Relaxed crystal structures

Sc3Te4 (Cmmm), relaxed in r2SCAN+rVV10:
{"group": "Cmmm", "cell": {"a": 8.321, "b": 11.494, "c": 4.107}, "sites": [["Te", "4g", 0.2509, 0, 0], ["Te", "4j", 0, 0.257, 0.5], ["Sc", "2d", 0, 0, 0.5], ["Sc", "4e", 0.25, 0.25, 0]]}

Sc2Te3 (C2/m), relaxed in r2SCAN+rVV10:
{"group": "C2/m", "cell": {"a": 41.092, "b": 4.125, "c": 14.339, "beta": 98.74}, "sites": [["Sc", "4i", 0.7505, 0, 0.8786], ["Sc", "4i", 0.7498, 0, 0.3784], ["Sc", "4i", 0.3372, 0, 0.3282], ["Sc", "4i", 0.9171, 0, 0.2848], ["Sc", "4i", 0.4976, 0, 0.2394], ["Sc", "4i", 0.0815, 0, 0.2029], ["Sc", "4i", 0.6611, 0, 0.1655], ["Sc", "4i", 0.5812, 0, 0.4568], ["Te", "4i", 0.7923, 0, 0.2297], ["Te", "4i", 0.3748, 0, 0.1864], ["Te", "4i", 0.9587, 0, 0.1448], ["Te", "4i", 0.5418, 0, 0.1068], ["Te", "4i", 0.1258, 0, 0.0632], ["Te", "4i", 0.7088, 0, 0.0247], ["Te", "4i", 0.2914, 0, 0.4752], ["Te", "4i", 0.8744, 0, 0.4414], ["Te", "4i", 0.4573, 0, 0.3949], ["Te", "4i", 0.0406, 0, 0.359], ["Te", "4i", 0.6239, 0, 0.3157], ["Te", "4i", 0.2082, 0, 0.2712]]}

Sc11Te16 (C2/m), relaxed in r2SCAN+rVV10:
{"group": "C2/m", "cell": {"a": 27.099, "b": 4.117, "c": 14.309, "beta": 94}, "sites": [["Sc", "4i", 0.2506, 0, 0.878], ["Sc", "4i", 0.2504, 0, 0.378], ["Sc", "4i", 0.8792, 0, 0.3087], ["Sc", "4i", 0.4991, 0, 0.2438], ["Sc", "4i", 0.1186, 0, 0.1848], ["Sc", "2c", 0, 0, 0.5], ["Te", "4i", 0.3132, 0, 0.2181], ["Te", "4i", 0.9371, 0, 0.1565], ["Te", "4i", 0.5633, 0, 0.0929], ["Te", "4i", 0.1876, 0, 0.033], ["Te", "4i", 0.8127, 0, 0.4666], ["Te", "4i", 0.4366, 0, 0.4103], ["Te", "4i", 0.0613, 0, 0.3454], ["Te", "4i", 0.6869, 0, 0.2819]]}

Sc25Te36 (C2/m), relaxed in r2SCAN+rVV10:
{"group": "C2/m", "cell": {"a": 40.996, "b": 4.116, "c": 21.453, "beta": 98.9}, "sites": [["Sc", "4i", 0.7507, 0, 0.9189], ["Sc", "4i", 0.75, 0, 0.2524], ["Sc", "4i", 0.2491, 0, 0.4153], ["Sc", "4i", 0.3358, 0, 0.2203], ["Sc", "4i", 0.9166, 0, 0.1908], ["Sc", "4i", 0.4978, 0, 0.1603], ["Sc", "4i", 0.0816, 0, 0.1357], ["Sc", "4i", 0.6619, 0, 0.1092], ["Sc", "4i", 0.583, 0, 0.3036], ["Sc", "4i", 0.4172, 0, 0.3587], ["Sc", "2d", 0, 0.5, 0.5], ["Sc", "4i", 0.0835, 0, 0.473], ["Sc", "4i", 0.6664, 0, 0.4461], ["Te", "4i", 0.7921, 0, 0.1527], ["Te", "4i", 0.3745, 0, 0.1261], ["Te", "4i", 0.9583, 0, 0.0975], ["Te", "4i", 0.5416, 0, 0.0715], ["Te", "4i", 0.1254, 0, 0.0422], ["Te", "4i", 0.7084, 0, 0.0152], ["Te", "4i", 0.2914, 0, 0.3186], ["Te", "4i", 0.874, 0, 0.2953], ["Te", "4i", 0.4578, 0, 0.2651], ["Te", "4i", 0.0407, 0, 0.2404], ["Te", "4i", 0.6246, 0, 0.2109], ["Te", "4i", 0.208, 0, 0.1811], ["Te", "4i", 0.7922, 0, 0.4837], ["Te", "4i", 0.3751, 0, 0.4573], ["Te", "4i", 0.9594, 0, 0.4283], ["Te", "4i", 0.5419, 0, 0.4041], ["Te", "4i", 0.1257, 0, 0.374], ["Te", "4i", 0.7073, 0, 0.348]]}

Sc7Te10 (P21/m), relaxed in r2SCAN+rVV10:
{"group": "P2_1/m", "cell": {"a": 17.029, "b": 4.115, "c": 14.346, "beta": 97.26}, "sites": [["Sc", "2e", 0.5016, 0.25, 0.8778], ["Sc", "2e", 0.5018, 0.25, 0.3784], ["Sc", "2e", 0.7023, 0.75, 0.3236], ["Sc", "2e", 0.895, 0.25, 0.2613], ["Sc", "2e", 0.0996, 0.75, 0.2142], ["Sc", "2e", 0.2935, 0.25, 0.1702], ["Sc", "2e", 0.894, 0.75, 0.529], ["Te", "2e", 0.6009, 0.25, 0.2239], ["Te", "2e", 0.797, 0.75, 0.175], ["Te", "2e", -0.0002, 0.25, 0.1256], ["Te", "2e", 0.2029, 0.75, 0.0736], ["Te", "2e", 0.3999, 0.25, 0.0252], ["Te", "2e", 0.6014, 0.75, 0.475], ["Te", "2e", 0.8002, 0.25, 0.4264], ["Te", "2e", -0.0014, 0.75, 0.3771], ["Te", "2e", 0.1994, 0.25, 0.3244], ["Te", "2e", 0.3997, 0.75, 0.2762]]}

Sc2Te3 (P21/m), relaxed in r2SCAN+rVV10:
{"group": "P2_1/m", "cell": {"a": 17.056, "b": 4.123, "c": 21.496, "beta": 96.81}, "sites": [["Sc", "2e", 0.4995, 0.25, 0.9183], ["Sc", "2e", 0.5013, 0.25, 0.25], ["Sc", "2e", 0.4993, 0.75, 0.4118], ["Sc", "2e", 0.7146, 0.75, 0.2175], ["Sc", "2e", 0.8931, 0.25, 0.177], ["Sc", "2e", 0.0957, 0.75, 0.1463], ["Sc", "2e", 0.2888, 0.25, 0.115], ["Sc", "2e", 0.0968, 0.25, 0.3128], ["Sc", "2e", 0.2929, 0.25, 0.4538], ["Sc", "2e", 0.1018, 0.75, 0.4876], ["Te", "2e", 0.6015, 0.25, 0.1496], ["Te", "2e", 0.8007, 0.75, 0.1141], ["Te", "2e", 0.0001, 0.25, 0.0853], ["Te", "2e", 0.2019, 0.75, 0.051], ["Te", "2e", 0.4012, 0.25, 0.0191], ["Te", "2e", 0.5992, 0.75, 0.3148], ["Te", "2e", 0.8006, 0.25, 0.2834], ["Te", "2e", -0.0021, 0.75, 0.2537], ["Te", "2e", 0.1985, 0.25, 0.2186], ["Te", "2e", 0.3993, 0.75, 0.1841], ["Te", "2e", 0.6001, 0.25, 0.484], ["Te", "2e", 0.7995, 0.75, 0.4493], ["Te", "2e", 0.0044, 0.25, 0.4174], ["Te", "2e", 0.2014, 0.75, 0.3815], ["Te", "2e", 0.3999, 0.25, 0.352]]}

Sc5Te7 (P21/m), relaxed in r2SCAN+rVV10:
{"group": "P2_1/m", "cell": {"a": 17.04, "b": 4.112, "c": 20.316, "beta": 77.77}, "sites": [["Sc", "2e", 0.4647, 0.75, 0.0871], ["Sc", "2e", 0.2409, 0.25, 0.123], ["Sc", "2e", 0.0349, 0.75, 0.1565], ["Sc", "2e", 0.8233, 0.25, 0.1901], ["Sc", "2e", 0.6184, 0.75, 0.2305], ["Sc", "2e", 0.3919, 0.25, 0.2683], ["Sc", "2e", 0.9661, 0.25, 0.3374], ["Sc", "2e", 0.5358, 0.25, 0.4122], ["Sc", "2e", 0.3169, 0.75, 0.4459], ["Sc", "2e", 0.1099, 0.25, 0.4836], ["Te", "2e", 0.3924, 0.25, 0.0194], ["Te", "2e", 0.1801, 0.75, 0.0537], ["Te", "2e", 0.9641, 0.25, 0.0899], ["Te", "2e", 0.7521, 0.75, 0.1246], ["Te", "2e", 0.5379, 0.25, 0.161], ["Te", "2e", 0.3211, 0.75, 0.1971], ["Te", "2e", 0.1058, 0.25, 0.2341], ["Te", "2e", 0.8908, 0.75, 0.2713], ["Te", "2e", 0.6794, 0.25, 0.3058], ["Te", "2e", 0.4654, 0.75, 0.3391], ["Te", "2e", 0.249, 0.25, 0.3736], ["Te", "2e", 0.0374, 0.75, 0.4102], ["Te", "2e", 0.8217, 0.25, 0.4452], ["Te", "2e", 0.6106, 0.75, 0.4808]]}

Sc11Te16 (P2/m), relaxed in r2SCAN+rVV10:
{"group": "P2/m", "cell": {"a": 7.108, "b": 16.437, "c": 7.136, "beta": 109.13}, "sites": [["Sc", "1a", 0, 0, 0], ["Sc", "2j", 0.5, 0.3714, 0], ["Sc", "1g", 0.5, 0, 0.5], ["Sc", "1h", 0.5, 0.5, 0.5], ["Sc", "2l", 0.5, 0.2505, 0.5], ["Sc", "2k", 0, 0.1221, 0.5], ["Sc", "2k", 0, 0.3713, 0.5], ["Te", "2m", 0.7473, 0, 0.2446], ["Te", "2n", 0.7534, 0.5, 0.2453], ["Te", "4o", 0.7509, 0.2494, 0.2475], ["Te", "4o", 0.2501, 0.125, 0.2485], ["Te", "4o", 0.2481, 0.3751, 0.2473]]}

Sc11Te16 (P2/m), relaxed in r2SCAN+rVV10:
{"group": "P2/m", "cell": {"a": 7.118, "b": 16.456, "c": 13.733, "beta": 99.86}, "sites": [["Sc", "1a", 0, 0, 0], ["Sc", "2j", 0.5, 0.3728, 0], ["Sc", "1h", 0.5, 0.5, 0.5], ["Sc", "2k", 0, 0.1272, 0.5], ["Sc", "2m", 0.4278, 0, 0.2493], ["Sc", "2n", 0.4133, 0.5, 0.2446], ["Sc", "4o", 0.4192, 0.2506, 0.2507], ["Sc", "4o", 0.9127, 0.1261, 0.2437], ["Sc", "4o", 0.9205, 0.3734, 0.2527], ["Te", "2m", 0.7071, 0, 0.1209], ["Te", "2n", 0.7159, 0.5, 0.1214], ["Te", "4o", 0.7089, 0.2514, 0.1234], ["Te", "4o", 0.2126, 0.1239, 0.1252], ["Te", "4o", 0.2072, 0.3731, 0.1232], ["Te", "2m", 0.1289, 0, 0.3758], ["Te", "2n", 0.1257, 0.5, 0.3746], ["Te", "4o", 0.127, 0.2495, 0.3754], ["Te", "4o", 0.6274, 0.1252, 0.3754], ["Te", "4o", 0.627, 0.3758, 0.3752]]}
